Relaxed structures from a DFT study of interstitial Cu at the antiphase boundary on (110) in GaP (F-43m); after sliding sideways from the ideal structure

They can include metastable forms, forms that only their symmetry keeps from distorting, and reference structures, such as a clean host or a free molecule. Many lattices were held, and may come from another functional. Learned potentials proposed many of the starting structures, and made any amorphous part.

A periodic cell with the fault and a point defect at one site (1 Cu, 108 Ga and 108 P atoms, charge +1), relaxed in r2SCAN:
217
Lattice="0 10.9329 0 -11.5961 0 0 0 0 34.8195" pbc="T T T"
Ga -9.662 2.944 0.927
Ga -5.798 2.938 0.932
Ga -1.935 2.945 0.927
P -7.728 4.303 0.921
P -3.869 4.303 0.921
P 0 4.304 0.932
Ga -9.663 8.404 0.937
Ga -5.798 8.406 0.936
Ga -1.934 8.404 0.937
P -7.731 9.77 0.929
P -3.866 9.77 0.929
P 0 9.768 0.915
Ga -7.727 0.21 2.838
Ga -3.87 0.21 2.838
Ga -0.001 0.231 2.803
Ga -7.725 5.666 2.835
Ga -3.872 5.666 2.835
P -9.658 1.578 2.877
P -5.799 1.577 2.888
P -1.939 1.578 2.877
Ga -0.001 5.662 2.854
P -9.66 7.024 2.883
P -5.799 7.037 2.885
P -1.937 7.024 2.884
P -0.001 9.738 4.681
Ga -9.649 2.956 4.803
Ga -5.799 2.953 4.819
Ga -1.949 2.956 4.803
P -7.725 4.32 4.77
P -3.872 4.32 4.77
P -0.001 4.301 4.794
Ga -9.64 8.407 4.804
Ga -5.799 8.421 4.81
Ga -1.958 8.408 4.804
P -7.727 9.786 4.765
P -3.871 9.786 4.765
P -9.596 1.486 6.724
P -2.001 1.486 6.724
P -9.655 6.989 6.75
P -5.799 6.992 6.748
P -1.943 6.989 6.75
Ga -0.001 10.811 6.71
Ga -7.681 0.029 6.805
Ga -3.917 0.029 6.805
P -5.799 1.512 6.755
Ga -7.724 5.573 6.766
Ga -3.874 5.573 6.766
Ga -0.001 5.6 6.761
Cu 0 2.018 7.764
Ga -7.676 4.077 8.639
Ga -3.922 4.076 8.639
P -9.591 2.616 8.721
P -5.799 2.589 8.689
P -2.007 2.616 8.721
Ga -0.001 4.215 8.724
P -9.655 8.044 8.694
P -5.799 8.042 8.695
P -1.944 8.044 8.694
Ga -0.001 9.433 8.682
Ga -7.724 9.462 8.676
Ga -3.875 9.462 8.676
Ga -9.646 1.144 10.643
Ga -5.8 1.147 10.625
Ga -1.953 1.145 10.643
Ga -9.643 6.625 10.639
Ga -5.8 6.614 10.634
Ga -1.957 6.625 10.639
P -0.002 10.734 10.649
P -7.727 5.249 10.68
P -3.872 5.249 10.68
P -7.725 10.712 10.674
P -3.874 10.712 10.674
P -0.002 5.292 10.756
P -9.66 2.524 12.568
P -5.8 2.524 12.557
P -1.94 2.524 12.568
Ga -7.728 3.891 12.607
Ga -3.871 3.891 12.607
Ga -0.002 3.872 12.638
P -9.662 8.009 12.559
P -5.8 7.997 12.56
P -1.938 8.009 12.559
Ga -7.726 9.366 12.609
Ga -3.873 9.367 12.609
Ga -0.002 9.372 12.589
Ga -9.663 1.157 14.518
Ga -5.799 1.163 14.512
Ga -1.936 1.157 14.518
P -7.733 5.264 14.516
P -3.866 5.264 14.516
P -0.002 5.265 14.529
Ga -9.664 6.63 14.507
Ga -5.8 6.627 14.509
Ga -1.935 6.631 14.507
P -7.729 10.73 14.523
P -3.87 10.731 14.523
P -0.001 10.73 14.512
P -9.665 2.529 16.444
P -5.799 2.531 16.441
P -1.934 2.529 16.444
Ga -7.733 3.895 16.446
Ga -3.866 3.895 16.446
P -9.664 7.994 16.44
P -5.799 7.992 16.442
P -1.934 7.994 16.44
Ga -7.731 9.358 16.449
Ga -3.868 9.359 16.449
Ga -0.001 9.359 16.441
Ga -0.001 3.894 16.455
Ga -9.664 1.159 18.387
Ga -5.799 1.16 18.385
Ga -1.934 1.158 18.387
P -7.732 5.263 18.363
P -3.866 5.262 18.363
P -0.001 5.264 18.368
Ga -9.664 6.626 18.386
Ga -5.799 6.625 18.386
Ga -1.934 6.626 18.386
P -7.731 10.729 18.363
P -3.867 10.729 18.363
P -0.001 10.728 18.359
P -9.664 2.527 20.323
P -5.799 2.527 20.322
P -1.933 2.527 20.323
Ga -7.731 3.891 20.285
Ga -3.866 3.891 20.285
Ga -0.001 3.891 20.289
P -9.664 7.994 20.322
P -5.799 7.993 20.323
P -1.934 7.994 20.322
Ga -7.731 9.358 20.286
Ga -3.867 9.358 20.286
Ga -0.001 9.358 20.283
P -7.731 5.25 22.201
P -3.866 5.25 22.201
P 0 5.251 22.204
P -7.731 10.716 22.202
P -3.866 10.716 22.202
P 0 10.717 22.2
Ga -9.663 1.14 22.258
Ga -5.798 1.14 22.258
Ga -1.933 1.14 22.258
Ga -9.663 6.607 22.257
Ga -5.798 6.606 22.258
Ga -1.933 6.607 22.257
P -9.663 2.594 24.171
P -5.798 2.594 24.171
P -1.932 2.594 24.171
Ga -7.731 4.01 24.211
Ga -3.865 4.01 24.211
Ga 0 4.01 24.213
P -9.663 8.061 24.171
P -5.798 8.06 24.171
P -1.933 8.061 24.171
Ga -7.731 9.476 24.212
Ga -3.865 9.476 24.212
Ga 0 9.476 24.21
Ga -7.73 0.09 26.053
Ga -3.865 0.09 26.053
Ga 0 0.091 26.051
P -9.663 1.506 26.093
P -5.798 1.506 26.093
P -1.932 1.506 26.093
Ga -7.73 5.557 26.053
Ga -3.865 5.557 26.053
Ga 0 5.557 26.055
P -9.663 6.972 26.093
P -5.798 6.972 26.093
P -1.933 6.973 26.093
Ga -9.663 2.96 28.006
Ga -5.797 2.96 28.006
Ga -1.932 2.96 28.006
Ga -9.663 8.426 28.006
Ga -5.798 8.426 28.006
Ga -1.932 8.426 28.006
P -7.73 4.317 28.062
P -3.865 4.317 28.062
P 0.001 4.318 28.064
P -7.73 9.783 28.063
P -3.865 9.783 28.063
P 0.001 9.784 28.06
P -9.663 1.574 29.941
P -5.797 1.573 29.942
P -1.932 1.574 29.941
P -9.663 7.039 29.942
P -5.797 7.04 29.941
P -1.932 7.039 29.942
Ga -7.73 0.21 29.979
Ga -3.864 0.21 29.979
Ga 0.001 0.21 29.975
Ga -7.73 5.675 29.978
Ga -3.865 5.675 29.978
Ga 0.001 5.676 29.982
Ga -9.663 2.942 31.877
Ga -5.798 2.941 31.879
Ga -1.932 2.942 31.877
P -7.73 4.305 31.901
P -3.865 4.305 31.901
P 0 4.306 31.906
Ga -9.663 8.407 31.878
Ga -5.798 8.409 31.878
Ga -1.932 8.407 31.878
P -7.731 9.771 31.901
P -3.864 9.771 31.901
P 0 9.77 31.896
Ga -7.731 0.205 33.818
Ga -3.865 0.205 33.818
Ga 0 0.206 33.808
P -9.663 1.572 33.82
P -5.798 1.569 33.822
P -1.933 1.572 33.82
Ga -7.729 5.675 33.815
Ga -3.867 5.675 33.815
Ga 0 5.675 33.823
P -9.663 7.04 33.823
P -5.798 7.042 33.822
P -1.933 7.04 33.823
